Relaxed structures: Pm-3m TbMg(100) on P42/mnm RuO2(100)

6 cells of TbMg(100) on 6 of RuO2(100), with [010] along [01-2]; the film is strained by +1.2% and −4.3% in the plane and +2.1% along its normal. The learned potential PET-MAD placed the film on the substrate, for up to three pairs of terminations. DFT then relaxed up to 6 Å on each side of the interface, with the rest of the substrate held and the rest of the film rigid, and the same atoms of each slab alone.

The interface (24 Mg, 72 O, 36 Ru and 24 Tb atoms), relaxed in r2SCAN+rVV10:
156
Lattice="6.2205 4.4686 0 -6.2205 8.9371 0 0 0 40.96" pbc="T T F"
O -0.001 1.589 6.546
O -3.111 6.057 6.546
O -0.001 6.057 6.546
O 3.109 6.058 6.546
O -3.111 10.526 6.546
O -0.001 10.526 6.546
Ru 1.554 2.157 7.474
Ru -1.556 6.625 7.474
Ru 1.554 6.625 7.474
Ru 4.665 6.625 7.474
Ru -1.556 11.094 7.474
Ru 1.555 11.094 7.474
O 0.001 3.132 8.319
O 3.112 3.132 8.319
O -3.109 7.601 8.319
O 0.001 7.601 8.319
O 3.112 7.601 8.319
O 0.001 12.069 8.319
O -1.555 5.34 8.846
O 1.555 5.34 8.846
O 4.666 5.34 8.846
O -4.665 9.808 8.846
O -1.555 9.808 8.846
O 1.555 9.808 8.846
Ru 0 0.006 9.715
Ru -3.11 4.475 9.715
Ru 0 4.475 9.715
Ru 3.11 4.475 9.715
Ru -3.11 8.943 9.715
Ru 0 8.943 9.715
O -1.554 3.604 10.583
O 1.556 3.604 10.583
O 4.666 3.604 10.583
O -4.665 8.073 10.583
O -1.555 8.073 10.583
O 1.556 8.073 10.583
O 0.001 1.369 11.094
O -3.11 5.838 11.094
O 0.001 5.838 11.094
O 3.111 5.838 11.094
O -3.11 10.306 11.094
O 0.001 10.306 11.094
Ru -1.555 2.234 11.958
Ru 1.555 2.234 11.958
Ru -4.665 6.703 11.958
Ru -1.555 6.703 11.958
Ru 1.555 6.703 11.958
Ru -1.555 11.171 11.958
O 0 3.104 12.827
O 3.11 3.104 12.827
O -3.11 7.572 12.827
O 0 7.572 12.827
O 3.11 7.572 12.827
O 0 12.041 12.827
O -1.555 5.338 13.323
O 1.555 5.338 13.323
O 4.665 5.338 13.323
O -4.665 9.806 13.323
O -1.555 9.806 13.323
O 1.555 9.806 13.323
Ru -3.118 4.485 14.111
Ru 3.122 4.441 14.187
Ru 6.184 4.443 14.173
Ru 0.03 4.509 14.224
Ru -3.091 8.955 14.214
Ru 0.004 8.953 14.188
O 1.56 8.118 15.004
O 4.642 3.536 15.078
O 1.565 3.665 15.111
O -1.512 8.111 15.128
O -1.544 3.7 15.23
O -4.654 8.164 15.218
O 3.162 5.858 15.503
O -3.063 6.025 15.491
O -0.019 1.449 15.557
O 0.081 5.879 15.605
O -3.115 10.331 15.558
O 0.05 10.285 15.6
Ru 1.556 2.258 16.442
Ru 1.763 6.837 16.418
Ru -4.615 6.667 16.517
Ru -1.406 6.754 16.508
Ru -1.536 11.061 16.478
Ru 4.535 6.662 16.578
Ru -2.684 4.437 16.684
Ru -5.825 8.927 16.806
O 3.112 2.99 17.438
O 0.187 7.57 17.445
O -2.981 7.483 17.504
O -0.033 2.786 17.71
O 1.902 5.48 17.729
O -0.011 11.679 17.659
O 4.928 5.101 17.801
O -1.308 5.235 18.034
O -1.475 9.675 18.018
O 1.945 9.697 18.054
Ru 0.669 4.376 18.574
Ru 3.167 4.499 18.784
O -5.067 9.234 18.796
Ru 0.105 8.876 18.927
Ru -2.169 8.084 19.187
Tb -3.222 10.529 19.202
Tb -4.767 7.074 19.357
Tb 3.293 8.508 19.415
Tb -0.491 1.6 19.674
Tb -0.402 6.328 19.995
O 3.454 6.072 20.229
O 4.047 3.322 20.328
O -0.733 3.829 20.294
O -2.754 6.282 20.268
O 1.338 7.856 20.453
O 0.069 10.397 20.571
O 1.474 1.914 20.919
Tb 2.07 3.979 21.093
Mg -0.942 11.7 21.677
Mg 2.524 6.887 21.84
Mg 0.355 8.968 21.851
Mg -2.731 6.933 22.14
Mg -0.964 3.966 22.283
Mg -4.73 9.543 22.32
Tb 4.929 5.633 24.25
Tb -0.058 6.455 24.277
Tb -2.124 9.394 24.387
Tb 0.924 11.677 24.435
Tb 1.894 3.476 24.485
Tb 2.995 8.717 24.494
Mg -0.643 3.841 26.323
Mg 2.467 6.075 26.323
Mg -2.717 6.82 26.323
Mg 0.394 9.055 26.323
Mg -4.79 9.799 26.323
Mg -1.68 12.034 26.323
Tb 1.949 3.469 28.258
Tb 5.059 5.703 28.258
Tb -0.125 6.448 28.258
Tb 2.986 8.682 28.258
Tb -2.198 9.427 28.258
Tb 0.912 11.661 28.258
Mg -0.64 3.841 30.18
Mg 2.47 6.075 30.18
Mg -2.714 6.82 30.18
Mg 0.396 9.054 30.18
Mg -4.787 9.799 30.18
Mg -1.677 12.033 30.18
Tb 1.95 3.466 32.133
Tb 5.06 5.701 32.133
Tb -0.124 6.445 32.133
Tb 2.986 8.68 32.133
Tb -2.197 9.425 32.133
Tb 0.913 11.659 32.133
Mg -0.64 3.839 34.128
Mg 2.47 6.074 34.128
Mg -2.713 6.818 34.128
Mg 0.397 9.053 34.128
Mg -4.787 9.797 34.128
Mg -1.676 12.032 34.128

The strained slab of Pm-3m TbMg(100) alone (24 Mg and 24 Tb atoms), relaxed in r2SCAN+rVV10:
48
Lattice="6.2205 4.4686 0 -6.2205 8.9371 0 0 0 26.88" pbc="T T F"
Tb 1.975 3.688 6.686
Tb 5.086 5.922 6.686
Tb -0.098 6.667 6.686
Tb 3.012 8.901 6.686
Tb -2.172 9.646 6.686
Tb 0.939 11.88 6.686
Mg 1.457 1.081 8.535
Mg 4.567 3.315 8.535
Mg -0.617 4.06 8.535
Mg 2.494 6.294 8.535
Mg -2.69 7.039 8.535
Mg 0.42 9.273 8.535
Tb 1.975 3.688 10.453
Tb 5.086 5.922 10.453
Tb -0.098 6.667 10.453
Tb 3.012 8.901 10.453
Tb -2.172 9.646 10.453
Tb 0.939 11.88 10.453
Mg 1.457 1.081 12.419
Mg 4.567 3.316 12.419
Mg -0.617 4.06 12.419
Mg 2.494 6.295 12.419
Mg -2.69 7.039 12.419
Mg 0.42 9.274 12.419
Tb 1.975 3.688 14.353
Tb 5.085 5.922 14.353
Tb -0.098 6.667 14.353
Tb 3.012 8.901 14.353
Tb -2.172 9.646 14.353
Tb 0.938 11.88 14.353
Mg 1.46 1.081 16.276
Mg 4.57 3.315 16.276
Mg -0.614 4.06 16.276
Mg 2.496 6.294 16.276
Mg -2.687 7.039 16.276
Mg 0.423 9.274 16.276
Tb 1.976 3.686 18.229
Tb 5.086 5.92 18.229
Tb -0.098 6.665 18.229
Tb 3.013 8.899 18.229
Tb -2.171 9.644 18.229
Tb 0.939 11.878 18.229
Mg 1.46 1.079 20.224
Mg 4.57 3.314 20.224
Mg -0.613 4.058 20.224
Mg 2.497 6.293 20.224
Mg -2.687 7.037 20.224
Mg 0.423 9.272 20.224
